Relaxed crystal structures

PbSeO4 (P21/c), relaxed in r2SCAN:
{"group": "P2_1/c", "cell": {"a": 6.972, "b": 7.429, "c": 8.79, "beta": 127.31}, "sites": [["Pb", "4e", 0.1887, 0.1474, 0.285], ["Se", "4e", 0.3147, 0.6639, 0.1957], ["O", "4e", 0.136, 0.6582, 0.6193], ["O", "4e", 0.1883, 0.5039, 0.2359], ["O", "4e", 0.3462, 0.609, 0.0285], ["O", "4e", 0.4063, 0.207, 0.1178]]}

CaSO4 (P21/c), relaxed in r2SCAN:
{"group": "P2_1/c", "cell": {"a": 6.357, "b": 6.893, "c": 8.092, "beta": 126.53}, "sites": [["Ca", "4e", 0.1847, 0.1555, 0.2809], ["S", "4e", 0.3104, 0.662, 0.1965], ["O", "4e", 0.1306, 0.6678, 0.6205], ["O", "4e", 0.1944, 0.5096, 0.2481], ["O", "4e", 0.3329, 0.6011, 0.0324], ["O", "4e", 0.4214, 0.2096, 0.1253]]}
